Relaxed structures: LaScO3/Ba0.5Sr0.5TiO3 on NdScO3(001)

Each layer is strained to the substrate's lattice, and an alloy is one ordered cell. In a superlattice, the layers' middles were held while the interfaces relaxed.

Bulk LaScO3, strained in its (001) plane, started from a⁻a⁻c⁻ tilts (LaScO3), relaxed in r2SCAN:
{"group": "C2/c", "cell": {"a": 9.954, "b": 5.683, "c": 5.683, "beta": 124.79}, "sites": [["La", "4e", 0, 0.2335, 0.75], ["O", "4e", 0, 0.355, 0.25], ["O", "8f", 0.1896, 0.0004, 0.1892], ["Sc", "4d", 0.25, 0.25, 0.5]]}

A superlattice of the two layers (5 Ba, 13 La, 72 O, 13 Sc, 6 Sr and 11 Ti atoms), relaxed in r2SCAN:
120
Lattice="5.683 0 0 0 5.683 0 0 0 47.9904" pbc="T T T"
O 4.239 1.272 0.035
O 4.523 4.137 0.123
O 0.136 0.044 1.908
Ba 2.871 5.672 1.939
Sr 0.041 2.822 2.026
O 2.628 2.836 2.003
O 4.236 1.467 3.847
O 4.228 4.225 3.836
Ti 2.953 2.837 3.885
Ti 0.126 5.682 3.906
O 1.345 1.408 3.974
O 1.326 4.263 3.956
Sr 0.044 2.841 5.895
O 2.835 2.846 5.865
Ba 2.869 5.682 5.867
O 5.633 5.681 5.864
Ti 0 0 7.811
O 1.398 1.443 7.81
O 4.285 1.444 7.813
Ti 2.841 2.841 7.811
O 1.398 4.239 7.809
O 4.285 4.24 7.812
O 0.002 0 9.764
Ba 2.842 0 9.764
Sr 0.001 2.842 9.764
O 2.839 2.842 9.764
Ti 0 0 11.716
O 1.398 1.443 11.718
O 4.285 1.444 11.715
Ti 2.841 2.841 11.716
O 1.398 4.239 11.718
O 4.285 4.24 11.715
Ba 2.841 0 13.669
O 5.681 0 13.669
O 2.844 2.841 13.669
Sr 5.682 2.841 13.669
Ti 0.116 0.011 15.633
O 1.339 1.42 15.6
Ti 2.947 2.854 15.642
O 1.338 4.255 15.592
O 4.235 1.472 15.672
O 4.222 4.222 15.671
Sr 0.057 2.897 17.544
Ba 2.855 0.034 17.581
O 2.68 2.833 17.588
O 0.081 5.645 17.596
O 4.294 1.388 19.409
O 4.316 4.183 19.404
Ti 5.655 0.145 19.568
Ti 2.914 2.995 19.57
O 1.393 1.386 19.741
O 1.539 4.282 19.758
O 3.173 2.711 21.431
O 5.307 5.599 21.435
La 2.833 0.206 21.54
Sr 0.038 2.991 21.48
O 1.202 1.653 23.181
O 1.772 4.581 23.155
Sc 2.823 2.836 23.53
Sc 0.054 5.665 23.526
O 4.008 1.131 23.83
O 4.545 3.986 23.9
La 5.64 2.616 25.53
La 2.911 5.464 25.524
O 0.54 0.143 25.559
O 2.314 3.005 25.555
O 4.019 1.165 27.146
O 4.525 4 27.158
Sc 2.854 2.842 27.594
Sc 0.003 5.68 27.592
O 1.179 1.673 28.018
O 1.677 4.515 28.023
La 2.783 0.221 29.632
O 3.396 2.676 29.634
La 0.065 3.062 29.628
O 5.135 5.52 29.633
O 1.168 1.679 31.251
O 1.674 4.52 31.251
Sc 0 0 31.676
Sc 2.841 2.841 31.676
O 4.009 1.163 32.101
O 4.515 4.004 32.101
O 0.548 0.162 33.716
La 5.625 2.619 33.716
O 2.294 3.004 33.716
La 2.899 5.461 33.716
O 4.009 1.163 35.33
O 4.515 4.004 35.33
Sc 0 0 35.755
Sc 2.841 2.841 35.755
O 1.168 1.679 36.18
O 1.674 4.52 36.18
La 2.784 0.222 37.794
O 3.389 2.679 37.794
La 0.058 3.064 37.794
O 5.135 5.521 37.794
O 1.17 1.677 39.405
O 1.673 4.52 39.408
Sc 0 0.001 39.831
Sc 2.842 2.842 39.83
O 4.013 1.166 40.264
O 4.514 4.007 40.264
O 0.546 0.167 41.871
La 5.624 2.618 41.878
O 2.293 3.001 41.863
La 2.901 5.458 41.876
O 3.992 1.138 43.522
O 4.534 3.989 43.508
Sc 2.826 2.839 43.897
Sc 0.019 5.674 43.903
O 1.148 1.695 44.332
O 1.707 4.55 44.3
La 2.806 0.196 45.938
O 3.325 2.733 45.905
La 0.024 3.015 45.999
O 5.235 5.55 45.959
O 1.292 1.495 47.601
O 1.539 4.449 47.577
Ti 5.634 0.029 47.936
Sc 2.885 2.889 47.929
